Relaxed point defects in AlPd2Ga2 (P-3m1)

Each is one defect in a periodic cell, named by the atoms that it adds and removes. Nearby atoms may have rearranged, and its site needn't be the most stable one. Unless it was free, the lattice is the bulk crystal's, which may come from another functional.

One interstitial H atom (Al3Ga6HPd6), relaxed in r2SCAN with the lattice free:
16
Lattice="0.0646 -0.0377 5.173 6.3843 3.7401 0.0548 -6.3381 3.6589 -0.1088" pbc="T T T"
Pd -0.035 2.378 0.679
Pd -2.177 6.082 0.717
Pd 2.102 6.08 0.68
H 2.928 3.135 1.641
Ga -4.357 4.707 1.701
Ga -2.122 1.259 1.755
Ga 0.005 4.823 1.78
Ga 0.049 2.367 3.237
Ga -2.035 6 3.248
Ga 2.154 6.013 3.237
Pd -4.168 4.755 4.219
Pd 0.018 4.815 4.344
Pd 4.314 4.811 4.328
Al -2.09 3.543 5.044
Al 2.15 3.584 5.027
Al 0.066 7.277 5.045
